Relaxed structures: P4132 Nb3Al2C(100) on P-6m2 WC(10-10)

2 cells of Nb3Al2C(100) on 13 of WC(10-10), with [01-1] along [2-429]; the film is strained by +4.6% and +2.0% in the plane and −2.0% along its normal. The learned potential PET-MAD placed the film on the substrate, for up to three pairs of terminations. DFT then relaxed up to 6 Å on each side of the interface, with the rest of the substrate held and the rest of the film rigid, and the same atoms of each slab alone.

The interface (28 Al, 79 C, 42 Nb and 65 W atoms), relaxed in r2SCAN+rVV10:
214
Lattice="-8.4986 -5.8098 0 5.6658 -8.7147 0 0 0 38.4" pbc="T T F"
W -2.835 -11.62 7.582
W -0.002 -11.62 7.582
W -5.668 -8.715 7.582
W -2.835 -8.715 7.582
W -0.002 -8.715 7.582
W 2.83 -8.715 7.582
W -5.668 -5.81 7.582
W -2.835 -5.81 7.582
W -0.002 -5.81 7.582
W 2.83 -5.81 7.582
W -2.835 -2.905 7.582
W -0.002 -2.905 7.582
W -0.002 0 7.582
C -1.42 -13.072 8.308
C -4.253 -10.168 8.308
C -1.42 -10.168 8.308
C 1.413 -10.168 8.308
C -7.086 -7.263 8.308
C -4.253 -7.263 8.308
C -1.42 -7.263 8.308
C 1.413 -7.263 8.308
C 4.246 -7.263 8.308
C -4.253 -4.358 8.308
C -1.42 -4.358 8.308
C 1.413 -4.358 8.308
C -1.42 -1.453 8.308
W -2.834 -13.072 10.013
W -2.834 -10.167 10.013
W -0.001 -10.167 10.013
W 2.831 -10.167 10.013
W -5.667 -7.262 10.013
W -2.834 -7.262 10.013
W -0.001 -7.262 10.013
W 2.831 -7.262 10.013
W -5.667 -4.357 10.013
W -2.834 -4.357 10.013
W -0.001 -4.357 10.013
W 2.831 -4.357 10.013
W -0.001 -1.452 10.013
C -4.254 -11.62 10.869
C -1.421 -11.62 10.869
C 1.411 -11.62 10.869
C -4.254 -8.715 10.869
C -1.421 -8.715 10.869
C 1.411 -8.715 10.869
C 4.244 -8.715 10.869
C -7.087 -5.81 10.869
C -4.254 -5.81 10.869
C -1.421 -5.81 10.869
C 1.411 -5.81 10.869
C -1.421 -2.905 10.869
C 1.411 -2.905 10.869
W -2.833 -11.62 12.543
W 0 -11.62 12.543
W -5.666 -8.715 12.543
W -2.833 -8.715 12.543
W 0 -8.715 12.543
W 2.833 -8.715 12.543
W -5.666 -5.81 12.543
W -2.833 -5.81 12.543
W 0 -5.81 12.543
W 2.833 -5.81 12.543
W -2.833 -2.905 12.543
W 0 -2.905 12.543
W 0 0 12.543
C -1.416 -13.072 13.382
C -4.249 -10.167 13.382
C -1.416 -10.167 13.382
C 1.416 -10.167 13.382
C -7.082 -7.262 13.382
C -4.249 -7.262 13.382
C -1.416 -7.262 13.382
C 1.416 -7.262 13.382
C 4.249 -7.262 13.382
C -4.249 -4.357 13.382
C -1.416 -4.357 13.382
C 1.416 -4.357 13.382
C -1.416 -1.452 13.382
W -5.664 -4.354 15.048
W -2.831 -4.355 15.05
W -2.832 -13.068 15.054
W -2.833 -10.165 15.065
W 0.002 -10.162 15.066
W 2.835 -10.151 15.06
W -5.669 -7.27 15.05
W -2.836 -7.275 15.053
W 0 -7.27 15.062
W 2.833 -7.267 15.072
W -0.001 -4.354 15.06
W 2.832 -4.36 15.061
W -0.001 -1.456 15.053
C -4.246 -11.613 15.909
C -1.401 -11.617 15.883
C 1.412 -11.612 15.888
C -4.249 -8.716 15.909
C -1.43 -8.721 15.915
C 1.428 -8.721 15.941
C 4.251 -8.706 15.904
C -7.078 -5.812 15.87
C -4.252 -5.815 15.87
C -1.423 -5.812 15.873
C 1.414 -5.817 15.88
C -1.409 -2.896 15.898
C 1.4 -2.912 15.914
W -8.48 -5.804 17.541
W -5.657 -5.842 17.538
W -2.837 -5.821 17.541
W -0.008 -5.838 17.525
W -2.834 -2.867 17.521
W -2.806 -11.615 17.562
W -0.008 -11.611 17.562
W -5.698 -8.701 17.584
W -2.825 -8.692 17.606
W 0.008 -8.729 17.615
W 2.876 -8.709 17.642
W 2.828 -5.81 17.57
W -0.018 -2.894 17.637
C -4.325 -7.252 18.3
C -1.41 -7.263 18.255
C -4.21 -4.351 18.305
C -1.418 -4.41 18.277
C -1.385 -13.086 18.365
C -1.406 -10.182 18.403
C -4.335 -10.055 18.397
C -7.069 -7.257 18.39
C 1.403 -7.342 18.398
C 4.322 -7.221 18.399
C 1.328 -4.413 18.419
C -1.362 -1.396 18.409
C 1.462 -10.189 18.494
C 2.068 -10.692 19.782
C -4.737 -9.386 19.775
Al 1.652 -6.069 19.91
Al -5.465 -4.59 19.88
Nb -2.66 -3.99 19.926
Nb -4.108 -11.399 19.978
Nb -2.671 -13.782 20.177
Nb -1.301 -6.593 20.215
Al -1.29 -11.124 20.254
Nb -5.964 -7.546 20.254
Al 0.199 -3.998 20.264
Nb 0.983 -8.923 20.437
Nb -1.616 -1.514 20.905
Nb -2.958 -8.827 21.208
Al -3.756 -6.043 21.425
Al 3.285 -7.529 21.494
C -0.821 -8.112 21.639
C 0.535 -0.855 21.556
Nb 1.394 -11.57 21.816
Nb -5.625 -10.156 21.839
Al -2.984 -11.807 22.286
Nb -6.4 -5.127 22.328
Al -1.608 -4.536 22.272
Nb 0.666 -6.437 22.373
Nb 0.76 -2.619 22.775
Nb -0.667 -9.869 22.866
Al 2.164 -9.103 23.099
Al -4.902 -7.637 23.083
C 0.074 -12.049 23.448
Nb 5.125 -8.65 23.473
Nb -1.943 -7.186 23.493
C 1.53 -4.758 23.527
Al -3.483 -9.746 23.839
Al -2.05 -2.48 23.797
Nb 3.111 -6.332 24.07
Nb -3.99 -4.877 24.066
Nb -1.722 -12.245 24.667
Nb -0.322 -4.94 24.684
Al 0.575 -7.911 24.854
Al -6.507 -6.459 24.854
C -3.733 -13.093 25.224
Nb 1 -10.921 25.206
Nb -6.082 -9.469 25.206
C -2.317 -5.83 25.224
Al -1.526 -9.356 25.584
Al -0.109 -2.093 25.584
Nb 3.24 -8.857 25.782
Nb -3.843 -7.404 25.782
Nb -3.934 -11.16 26.35
Nb -2.518 -3.898 26.35
Al 1.67 -6.245 26.585
Al -5.412 -4.792 26.585
C 2.348 -10.511 26.929
C -4.734 -9.058 26.929
Nb -2.654 -13.956 26.963
Nb -1.237 -6.694 26.963
Al -1.135 -11.351 27.324
Al 0.281 -4.089 27.324
Nb 0.743 -8.99 27.562
Nb -6.339 -7.538 27.562
Nb -2.847 -8.909 28.094
Nb -1.43 -1.647 28.094
Al 3.312 -7.4 28.302
Al -3.77 -5.947 28.302
Nb -5.549 -10.229 28.582
Nb -4.132 -2.967 28.582
C -0.818 -8.105 28.792
C -7.901 -6.653 28.792
Al -3.062 -11.834 29.093
Al -1.645 -4.571 29.093
Nb 0.647 -6.443 29.255
Nb -6.435 -4.991 29.255
Nb -0.635 -10.221 29.856
Nb 0.782 -2.959 29.856
Al 2.172 -8.907 30.148
Al -4.91 -7.454 30.148
Nb 5.025 -8.679 30.166
Nb -2.057 -7.227 30.166
C 0.241 -12.071 30.336
C 1.657 -4.808 30.336
Al -3.464 -9.755 30.697
Al -2.047 -2.492 30.697
Nb 3.058 -6.12 30.837
Nb -4.024 -4.667 30.837

The strained slab of P4132 Nb3Al2C(100) alone (28 Al, 14 C and 42 Nb atoms), relaxed in r2SCAN+rVV10:
84
Lattice="-8.4986 -5.8098 0 5.6658 -8.7147 0 0 0 25.6" pbc="T T F"
Nb -4.16 -11.093 7.197
Al 1.588 -6.295 7.244
Al -5.494 -4.842 7.244
Nb -2.744 -3.831 7.196
C 2.257 -10.714 7.646
C -4.825 -9.262 7.646
Nb -2.627 -13.875 7.889
Al -1.305 -11.299 7.874
Nb -1.211 -6.613 7.889
Al 0.111 -4.037 7.874
Nb 0.95 -9.114 8.166
Nb -6.132 -7.662 8.166
Nb -2.931 -8.885 8.729
Nb -1.515 -1.623 8.729
Al 3.275 -7.457 8.916
Al -3.807 -6.004 8.916
C -0.87 -8.151 9.223
C 0.546 -0.888 9.223
Nb 2.848 -4.492 9.409
Nb -4.235 -3.039 9.409
Al -3.147 -11.792 9.714
Al -1.731 -4.53 9.714
Nb 0.626 -6.536 9.92
Nb -6.456 -5.083 9.92
Nb -0.664 -9.935 10.452
Nb 0.753 -2.673 10.452
Al 2.176 -9.103 10.687
Al -4.906 -7.65 10.687
C 0.028 -12.055 11.061
Nb 5.088 -8.669 11.058
Nb -1.994 -7.217 11.058
C 1.445 -4.793 11.062
Al -3.511 -9.802 11.403
Al -2.095 -2.54 11.403
Nb 3.053 -6.369 11.647
Nb -4.03 -4.916 11.647
Nb -1.794 -12.259 12.261
Nb -0.377 -4.997 12.261
Al 0.528 -7.946 12.434
Al -6.554 -6.494 12.434
Nb 0.953 -10.956 12.786
C 4.718 -7.317 12.804
C -2.364 -5.865 12.804
Nb 2.369 -3.694 12.786
Al -1.573 -9.39 13.164
Al -0.156 -2.128 13.164
Nb 3.192 -8.892 13.363
Nb -3.89 -7.439 13.363
Nb -3.981 -11.195 13.931
Nb -2.565 -3.933 13.931
Al 1.623 -6.279 14.166
Al -5.46 -4.827 14.166
Nb -2.701 -13.991 14.544
C 2.301 -10.546 14.509
C -4.781 -9.093 14.509
Nb -1.284 -6.728 14.544
Al -1.182 -11.386 14.904
Al 0.234 -4.123 14.904
Nb 0.696 -9.025 15.142
Nb -6.386 -7.572 15.142
Nb -2.894 -8.944 15.675
Nb -1.477 -1.682 15.675
Al 3.265 -7.435 15.882
Al -3.817 -5.982 15.882
Nb -5.596 -10.264 16.163
Nb -4.179 -3.002 16.163
C -0.865 -8.14 16.373
C 0.551 -0.878 16.373
Al -3.109 -11.868 16.674
Al -1.692 -4.606 16.674
Nb 0.6 -6.478 16.835
Nb -6.482 -5.026 16.835
Nb -0.682 -10.256 17.437
Nb 0.734 -2.994 17.437
Al 2.125 -8.942 17.729
Nb 4.978 -8.714 17.746
Al -4.957 -7.489 17.729
Nb -2.104 -7.262 17.746
C 0.194 -12.105 17.916
C 1.61 -4.843 17.916
Al -3.511 -9.789 18.278
Al -2.095 -2.527 18.278
Nb 3.011 -6.154 18.417
Nb -4.071 -4.702 18.417

The interface (28 Al, 79 C, 42 Nb and 65 W atoms), relaxed in r2SCAN+rVV10:
214
Lattice="-8.4986 -5.8098 0 5.6658 -8.7147 0 0 0 38.4" pbc="T T F"
W -2.835 -11.62 7.429
W -0.002 -11.62 7.429
W -5.668 -8.715 7.429
W -2.835 -8.715 7.429
W -0.002 -8.715 7.429
W 2.83 -8.715 7.429
W -5.668 -5.81 7.429
W -2.835 -5.81 7.429
W -0.002 -5.81 7.429
W 2.83 -5.81 7.429
W -2.835 -2.905 7.429
W -0.002 -2.905 7.429
W -0.002 0 7.429
C -1.42 -13.072 8.155
C -4.253 -10.168 8.155
C -1.42 -10.168 8.155
C 1.413 -10.168 8.155
C -7.086 -7.263 8.155
C -4.253 -7.263 8.155
C -1.42 -7.263 8.155
C 1.413 -7.263 8.155
C 4.246 -7.263 8.155
C -4.253 -4.358 8.155
C -1.42 -4.358 8.155
C 1.413 -4.358 8.155
C -1.42 -1.453 8.155
W -2.834 -13.072 9.86
W -2.834 -10.167 9.86
W -0.001 -10.167 9.86
W 2.831 -10.167 9.86
W -5.667 -7.262 9.86
W -2.834 -7.262 9.86
W -0.001 -7.262 9.86
W 2.831 -7.262 9.86
W -5.667 -4.357 9.86
W -2.834 -4.357 9.86
W -0.001 -4.357 9.86
W 2.831 -4.357 9.86
W -0.001 -1.452 9.86
C -4.254 -11.62 10.716
C -1.421 -11.62 10.716
C 1.411 -11.62 10.716
C -4.254 -8.715 10.716
C -1.421 -8.715 10.716
C 1.411 -8.715 10.716
C 4.244 -8.715 10.716
C -7.087 -5.81 10.716
C -4.254 -5.81 10.716
C -1.421 -5.81 10.716
C 1.411 -5.81 10.716
C -1.421 -2.905 10.716
C 1.411 -2.905 10.716
W -2.833 -11.62 12.39
W 0 -11.62 12.39
W -5.666 -8.715 12.39
W -2.833 -8.715 12.39
W 0 -8.715 12.39
W 2.833 -8.715 12.39
W -5.666 -5.81 12.39
W -2.833 -5.81 12.39
W 0 -5.81 12.39
W 2.833 -5.81 12.39
W -2.833 -2.905 12.39
W 0 -2.905 12.39
W 0 0 12.39
C -1.416 -13.072 13.229
C -4.249 -10.167 13.229
C -1.416 -10.167 13.229
C 1.416 -10.167 13.229
C -7.082 -7.262 13.229
C -4.249 -7.262 13.229
C -1.416 -7.262 13.229
C 1.416 -7.262 13.229
C 4.249 -7.262 13.229
C -4.249 -4.357 13.229
C -1.416 -4.357 13.229
C 1.416 -4.357 13.229
C -1.416 -1.452 13.229
W -2.832 -13.071 14.889
W -2.827 -10.167 14.893
W 0.004 -10.161 14.912
W 2.829 -10.166 14.918
W -5.665 -7.268 14.896
W -2.829 -7.256 14.905
W 0.006 -7.259 14.91
W 2.833 -7.259 14.914
W -5.662 -4.366 14.908
W -2.84 -4.363 14.918
W -0.008 -4.356 14.9
W 2.834 -4.357 14.898
W -0.007 -1.458 14.894
C -4.244 -11.606 15.727
C -1.414 -11.611 15.728
C -4.24 -8.711 15.714
C -1.4 -8.716 15.737
C 4.236 -8.718 15.74
C -7.073 -5.825 15.718
C 1.417 -5.806 15.748
C -1.437 -2.906 15.739
C 1.399 -2.91 15.708
C 1.428 -8.71 15.789
C -4.243 -5.822 15.792
C -1.436 -5.804 15.75
C -4.25 -2.913 15.754
W -2.825 -11.618 17.401
W 0.007 -11.618 17.413
W -5.708 -8.709 17.366
W -2.792 -8.714 17.359
W -8.487 -5.815 17.37
W -5.673 -5.847 17.428
W 0.002 -5.805 17.406
W 2.826 -5.787 17.424
W -2.834 -2.908 17.429
W 0.009 -2.925 17.405
W 0.021 -8.686 17.474
W 2.862 -8.697 17.479
W -2.825 -5.82 17.486
C -1.424 -13.076 17.943
C -1.415 -7.257 18.084
C 4.263 -7.258 18.051
C -4.256 -10.044 18.206
C 1.418 -7.187 18.217
C -1.44 -4.334 18.165
C -1.325 -1.484 18.185
C -1.39 -10.16 18.332
C 1.427 -10.178 18.34
C -4.242 -7.409 18.293
C -7.089 -7.292 18.294
C 1.434 -4.359 18.299
C -4.387 -4.395 18.359
C -4.428 -8.723 19.142
C 2.333 -10.283 19.445
Nb -0.849 -12.902 19.866
Al -1.245 -7.809 19.943
Al 3.674 -6.887 19.899
Nb -1.539 -3.106 19.949
Al 0.06 -0.775 19.877
Nb -2.942 -10.33 19.964
Nb 1.146 -5.7 20.033
Nb 1.719 -2.989 20.135
Nb 0.122 -10.276 20.185
Al -3.949 -4.951 20.413
Nb -3.855 -7.811 21.134
C 0.064 -4.12 21.116
C -1.484 -11.39 21.209
Nb 3.118 -9.332 21.234
Al 0.687 -7.8 21.644
Al -6.257 -6.24 21.574
Nb -1.516 -5.619 21.648
Nb -2.972 -13.014 21.765
Al -4.721 -10.543 22.228
Nb -0.227 -2.182 22.295
Nb -1.714 -9.489 22.354
Al -3.138 -3.199 22.417
C 4.566 -8.875 22.845
C -2.505 -7.422 22.763
Nb -0.378 -12.226 22.927
Nb 1.001 -4.932 22.98
Al 1.126 -9.752 23.212
Al -5.919 -8.263 23.157
Nb 2.989 -7.283 23.346
Nb -4.005 -5.846 23.391
Nb -0.683 -7.169 24.034
Nb -7.693 -5.754 24.049
Al -2.98 -11.486 24.204
Al -1.518 -4.248 24.224
Nb 3.718 -9.96 24.57
Nb -3.365 -8.495 24.585
C 1.359 -6.386 24.581
C -5.685 -4.93 24.575
Al -0.829 -10.073 24.947
Al 0.587 -2.81 24.947
Nb 2.902 -4.773 25.149
Nb -4.181 -3.321 25.149
Nb 1.578 -8.259 25.744
Nb -5.504 -6.806 25.744
Al 4.437 -7.391 25.917
Al -2.645 -5.939 25.917
Nb -1.114 -12.741 26.314
C 2.382 -10.326 26.311
C -4.7 -8.874 26.311
Nb 0.302 -5.478 26.314
Al -1.245 -8.1 26.685
Al 0.172 -0.838 26.685
Nb -3.14 -10.423 26.9
Nb -1.724 -3.16 26.9
Nb 0.519 -10.531 27.502
Nb 1.936 -3.269 27.502
Al 2.834 -6.194 27.684
Al -4.248 -4.741 27.684
C -1.52 -11.383 28.064
Nb 3.225 -9.192 28.05
Nb -3.858 -7.74 28.05
C -0.104 -4.12 28.064
Al 0.735 -7.598 28.433
Al -6.347 -6.146 28.433
Nb -3.042 -13 28.539
Nb -1.625 -5.737 28.539
Nb -1.752 -9.414 29.244
Nb -0.336 -2.151 29.244
Al -4.577 -10.37 29.509
Al -3.16 -3.108 29.509
Nb -0.372 -12.273 29.598
Nb 1.044 -5.011 29.598
C 4.532 -8.889 29.84
C -2.55 -7.436 29.84
Al 0.949 -9.506 30.191
Al -6.134 -8.054 30.191
Nb 3.196 -7.326 30.272
Nb -3.886 -5.873 30.272
Nb -0.7 -7.055 30.776
Nb -7.782 -5.602 30.776
Al -2.756 -11.626 30.994
Al -1.34 -4.364 30.994

The strained slab of P4132 Nb3Al2C(100) alone (28 Al, 14 C and 42 Nb atoms), relaxed in r2SCAN+rVV10:
84
Lattice="-8.4986 -5.8098 0 5.6658 -8.7147 0 0 0 25.6" pbc="T T F"
Al 4.363 -7.255 6.878
Nb -1.288 -12.77 7.379
Al -1.512 -8.194 7.5
Al 0.004 -0.733 7.457
Nb -3.166 -10.487 7.652
Nb -1.545 -3.077 7.691
C -5.058 -9.676 8.026
C -3.397 -2.364 8.057
Nb 0.304 -10.481 8.166
Nb 2.483 -5.798 8.248
Al -4.229 -4.487 8.259
Nb 1.615 -2.911 8.269
C 0.101 -4.283 8.634
C -1.589 -11.326 8.83
Nb 3.134 -9.179 8.837
Nb -3.939 -7.837 8.838
Al 0.589 -7.732 9.103
Al -6.346 -6.064 9.115
Nb -1.569 -5.578 9.251
Nb -3.146 -12.846 9.408
Nb -1.811 -9.494 10.01
Nb -0.376 -2.239 10.015
Al -3.174 -3.055 10.129
Al -4.653 -10.306 10.167
C 4.535 -8.818 10.441
C -2.566 -7.354 10.405
Nb -0.467 -12.222 10.537
Nb 0.935 -4.95 10.604
Al 1.02 -9.61 10.879
Al -6.054 -8.084 10.878
Nb 2.934 -7.192 11.03
Nb -4.072 -5.754 11.016
Nb -0.77 -7.146 11.664
Nb -7.823 -5.705 11.704
Al -3.024 -11.477 11.921
Al -1.595 -4.252 11.871
Nb 3.618 -9.944 12.199
Nb -3.47 -8.476 12.204
C 1.28 -6.364 12.234
C -5.776 -4.901 12.228
Al -0.917 -10.038 12.614
Al 0.499 -2.776 12.614
Nb 2.814 -4.739 12.817
Nb -4.269 -3.286 12.817
Nb 1.49 -8.225 13.411
Nb -5.592 -6.772 13.411
Al 4.349 -7.357 13.585
Al -2.733 -5.904 13.585
Nb -1.202 -12.706 13.981
C 2.294 -10.292 13.978
C -4.788 -8.839 13.978
Nb 0.214 -5.444 13.981
Al -1.333 -8.065 14.352
Al 0.084 -0.803 14.352
Nb -3.228 -10.388 14.567
Nb -1.812 -3.126 14.567
Nb 0.431 -10.497 15.169
Nb 1.848 -3.235 15.169
Al 2.746 -6.159 15.352
Al -4.336 -4.707 15.352
C -1.609 -11.348 15.731
Nb 3.136 -9.158 15.718
Nb -3.946 -7.705 15.718
C -0.192 -4.086 15.731
Al 0.647 -7.564 16.1
Al -6.435 -6.111 16.1
Nb -3.13 -12.965 16.206
Nb -1.714 -5.703 16.206
Nb -1.84 -9.379 16.911
Nb -0.424 -2.117 16.911
Al -4.665 -10.335 17.176
Al -3.248 -3.073 17.176
Nb -0.46 -12.239 17.265
Nb 0.956 -4.976 17.265
C 4.444 -8.854 17.507
C -2.638 -7.402 17.507
Al 0.86 -9.472 17.858
Al -6.222 -8.019 17.858
Nb 3.108 -7.292 17.939
Nb -3.974 -5.839 17.939
Nb -0.788 -7.02 18.443
Nb -7.87 -5.568 18.443
Al -2.844 -11.592 18.661
Al -1.428 -4.33 18.661

The interface (28 Al, 79 C, 42 Nb and 65 W atoms), relaxed in r2SCAN+rVV10:
214
Lattice="-8.4986 -5.8098 0 5.6658 -8.7147 0 0 0 38.4" pbc="T T F"
W -2.835 -11.62 7.528
W -0.002 -11.62 7.528
W -5.668 -8.715 7.528
W -2.835 -8.715 7.528
W -0.002 -8.715 7.528
W 2.83 -8.715 7.528
W -5.668 -5.81 7.528
W -2.835 -5.81 7.528
W -0.002 -5.81 7.528
W 2.83 -5.81 7.528
W -2.835 -2.905 7.528
W -0.002 -2.905 7.528
W -0.002 0 7.528
C -1.42 -13.072 8.254
C -4.253 -10.168 8.254
C -1.42 -10.168 8.254
C 1.413 -10.168 8.254
C -7.086 -7.263 8.254
C -4.253 -7.263 8.254
C -1.42 -7.263 8.254
C 1.413 -7.263 8.254
C 4.246 -7.263 8.254
C -4.253 -4.358 8.254
C -1.42 -4.358 8.254
C 1.413 -4.358 8.254
C -1.42 -1.453 8.254
W -2.834 -13.072 9.959
W -2.834 -10.167 9.959
W -0.001 -10.167 9.959
W 2.831 -10.167 9.959
W -5.667 -7.262 9.959
W -2.834 -7.262 9.959
W -0.001 -7.262 9.959
W 2.831 -7.262 9.959
W -5.667 -4.357 9.959
W -2.834 -4.357 9.959
W -0.001 -4.357 9.959
W 2.831 -4.357 9.959
W -0.001 -1.452 9.959
C -4.254 -11.62 10.815
C -1.421 -11.62 10.815
C 1.411 -11.62 10.815
C -4.254 -8.715 10.815
C -1.421 -8.715 10.815
C 1.411 -8.715 10.815
C 4.244 -8.715 10.815
C -7.087 -5.81 10.815
C -4.254 -5.81 10.815
C -1.421 -5.81 10.815
C 1.411 -5.81 10.815
C -1.421 -2.905 10.815
C 1.411 -2.905 10.815
W -2.833 -11.62 12.489
W 0 -11.62 12.489
W -5.666 -8.715 12.489
W -2.833 -8.715 12.489
W 0 -8.715 12.489
W 2.833 -8.715 12.489
W -5.666 -5.81 12.489
W -2.833 -5.81 12.489
W 0 -5.81 12.489
W 2.833 -5.81 12.489
W -2.833 -2.905 12.489
W 0 -2.905 12.489
W 0 0 12.489
C -1.416 -13.072 13.328
C -4.249 -10.167 13.328
C -1.416 -10.167 13.328
C 1.416 -10.167 13.328
C -7.082 -7.262 13.328
C -4.249 -7.262 13.328
C -1.416 -7.262 13.328
C 1.416 -7.262 13.328
C 4.249 -7.262 13.328
C -4.249 -4.357 13.328
C -1.416 -4.357 13.328
C 1.416 -4.357 13.328
C -1.416 -1.452 13.328
W -2.833 -13.079 15.01
W -2.837 -10.166 15.009
W 0.001 -10.158 15
W 2.831 -10.157 15.014
W -5.658 -7.261 15.003
W -2.836 -7.26 15.005
W 0.001 -7.26 14.998
W 2.837 -7.269 15.026
W -5.665 -4.359 14.996
W -2.842 -4.353 15.002
W 0.002 -4.365 14.98
W 2.84 -4.369 15.017
W 0.004 -1.442 14.986
C -1.424 -11.625 15.814
C 1.421 -11.61 15.848
C -1.429 -8.698 15.83
C -7.068 -5.814 15.84
C -1.437 -5.813 15.816
C -1.438 -2.894 15.79
C 1.443 -2.909 15.81
C -4.249 -11.636 15.874
C -4.249 -8.713 15.858
C 1.424 -8.706 15.868
C 4.258 -8.723 15.865
C -4.24 -5.806 15.857
C 1.43 -5.811 15.858
W -0.004 -2.904 17.381
W -2.852 -11.646 17.524
W -0.017 -11.616 17.466
W -5.664 -8.686 17.528
W -2.845 -8.715 17.537
W 0.004 -8.671 17.503
W -8.471 -5.827 17.533
W -5.643 -5.803 17.541
W -2.827 -5.798 17.542
W -0.018 -5.813 17.479
W -2.8 -2.898 17.541
W 2.83 -8.716 17.607
W 2.827 -5.853 17.585
C -1.455 -10.158 18.021
C -1.391 -4.349 18.071
C -1.398 -13.07 18.176
C -4.269 -10.187 18.308
C -6.985 -7.217 18.347
C -1.435 -7.242 18.332
C -4.259 -4.323 18.278
C 1.348 -10.085 18.421
C -4.253 -7.267 18.441
C 4.291 -7.323 18.358
C 1.329 -4.367 18.367
C -1.338 -1.486 18.39
C 1.405 -7.287 18.457
Al 1.427 -11.589 19.795
Al -5.639 -10.082 19.779
Nb -0.86 -10.027 19.922
Nb 0.521 -2.728 19.869
Al 4.437 -8.723 20.026
Al -2.547 -7.344 20.101
Nb -0.977 -13.246 20.17
Nb 0.626 -5.945 20.171
Nb 1.659 -8.756 20.429
Nb -5.389 -7.342 20.354
C -1.906 -11.455 20.969
C -0.471 -4.188 20.983
Al 3.29 -6.395 21.204
Al -3.812 -4.978 21.219
Nb -3.413 -9.832 21.351
Nb -1.986 -2.582 21.376
Al 0.544 -0.86 22.044
Nb 0.204 -11.199 22.137
Al -0.804 -8.132 22.07
Nb 1.629 -3.862 22.119
C 2.104 -10.201 22.53
C -4.98 -8.713 22.517
Nb -2.633 -12.473 22.642
Nb -1.205 -5.226 22.613
Al 1.302 -6.736 22.881
Al -5.803 -5.317 22.895
Nb 3.598 -8.69 22.976
Nb -3.472 -7.234 22.989
Nb -4.769 -10.8 23.738
Nb -3.368 -3.574 23.716
Al -1.912 -9.856 23.883
Al -0.501 -2.596 23.884
Nb 1.007 -9.409 24.275
Nb -6.074 -7.957 24.295
C 4.465 -7.056 24.293
C -2.597 -5.612 24.293
Al -0.555 -12.054 24.672
Al 0.862 -4.789 24.665
Nb -1.024 -7.169 24.841
Nb -8.116 -5.719 24.829
Nb 2.625 -7.231 25.44
Nb -4.457 -5.779 25.44
Al 3.506 -10.156 25.65
Al -3.576 -8.704 25.65
Nb -3.152 -11.714 26.002
C 0.614 -8.075 26.02
C -6.468 -6.623 26.02
Nb -1.735 -4.452 26.002
Al 1.408 -11.59 26.355
Al -5.675 -10.137 26.355
Nb -0.902 -9.659 26.567
Nb 0.514 -2.396 26.567
Nb 0.449 -6.148 27.204
Nb -6.634 -4.695 27.204
Al 4.635 -8.507 27.368
Al -2.447 -7.055 27.368
C -1.802 -11.335 27.724
Nb 1.723 -8.922 27.72
Nb -5.359 -7.47 27.72
C -0.386 -4.072 27.724
Al 3.242 -6.327 28.106
Al -3.84 -4.874 28.106
Nb -3.357 -9.762 28.26
Nb -1.94 -2.5 28.26
Nb 0.079 -11.162 28.91
Nb 1.496 -3.899 28.91
Al -0.824 -8.135 29.149
Al -7.906 -6.683 29.149
Nb -2.725 -12.421 29.344
Nb -1.309 -5.159 29.344
C 2.071 -10.298 29.395
C -5.011 -8.846 29.395
Al 1.485 -6.759 29.992
Al -5.597 -5.307 29.992
Nb 3.567 -8.868 30.092
Nb -3.515 -7.416 30.092
C 3.728 -6.797 30.248
C -3.354 -5.344 30.248
Nb -4.664 -10.582 30.611
Nb -3.248 -3.32 30.611
Al -1.931 -9.988 30.772
Al -0.514 -2.726 30.772
Nb 0.913 -9.408 30.888
Nb -6.169 -7.956 30.888

The strained slab of P4132 Nb3Al2C(100) alone (28 Al, 14 C and 42 Nb atoms), relaxed in r2SCAN+rVV10:
84
Lattice="-8.4986 -5.8098 0 5.6658 -8.7147 0 0 0 25.6" pbc="T T F"
Al 1.392 -11.451 7.114
Al -5.69 -9.999 7.114
Nb -0.707 -9.777 7.392
Nb 0.709 -2.515 7.392
Nb -0.938 -13.218 7.864
Al 4.788 -8.71 7.939
Al -2.294 -7.257 7.939
Nb 0.479 -5.955 7.864
C -1.805 -11.382 8.287
C -0.388 -4.119 8.287
Nb 1.744 -8.95 8.538
Nb -5.338 -7.497 8.538
Al 3.277 -6.361 8.62
Al -3.805 -4.908 8.62
Nb -3.26 -9.85 8.918
Nb -1.844 -2.588 8.918
Nb 0.057 -11.137 9.643
Nb 1.473 -3.875 9.643
Al -0.733 -8.225 9.73
Al -7.816 -6.772 9.73
Nb -2.612 -12.488 10.074
C 2.092 -10.337 10.081
C -4.99 -8.885 10.081
Nb -1.195 -5.226 10.074
Al 1.342 -6.75 10.455
Al -5.74 -5.297 10.455
Nb 3.669 -8.761 10.634
Nb -3.413 -7.309 10.634
Nb -4.744 -10.761 11.268
Nb -3.327 -3.499 11.268
Al -1.91 -9.877 11.469
Al -0.494 -2.614 11.469
C 4.516 -7.022 11.797
C -2.566 -5.57 11.797
Nb 1.027 -9.411 11.856
Nb -6.056 -7.958 11.856
Al -0.522 -12.05 12.233
Al 0.894 -4.788 12.233
Nb -1.012 -7.139 12.407
Nb -8.095 -5.687 12.407
Nb 2.658 -7.216 13.002
Nb -4.424 -5.764 13.002
Al 3.539 -10.142 13.212
Al -3.544 -8.689 13.212
Nb -3.119 -11.699 13.564
C 0.647 -8.061 13.582
C -6.436 -6.608 13.582
Nb -1.703 -4.437 13.564
Al 1.44 -11.575 13.917
Al -5.642 -10.123 13.917
Nb -0.87 -9.644 14.129
Nb 0.547 -2.381 14.129
Nb 0.481 -6.133 14.767
Nb -6.601 -4.68 14.767
Al 4.668 -8.493 14.93
Al -2.414 -7.04 14.93
C -1.77 -11.32 15.286
Nb 1.756 -8.907 15.282
Nb -5.326 -7.455 15.282
C -0.353 -4.058 15.286
Al 3.275 -6.312 15.669
Al -3.808 -4.859 15.669
Nb -3.324 -9.747 15.822
Nb -1.908 -2.485 15.822
Nb 0.112 -11.147 16.472
Nb 1.528 -3.885 16.472
Al -0.792 -8.121 16.711
Al -7.874 -6.668 16.711
Nb -2.693 -12.407 16.906
Nb -1.276 -5.144 16.906
C 2.104 -10.283 16.957
C -4.979 -8.831 16.957
Al 1.518 -6.744 17.554
Al -5.565 -5.292 17.554
Nb 3.6 -8.854 17.654
Nb -3.482 -7.401 17.654
C 3.761 -6.782 17.81
C -3.321 -5.33 17.81
Nb -4.631 -10.567 18.173
Nb -3.215 -3.305 18.173
Al -1.898 -9.973 18.334
Al -0.482 -2.711 18.334
Nb 0.946 -9.393 18.45
Nb -6.136 -7.941 18.45
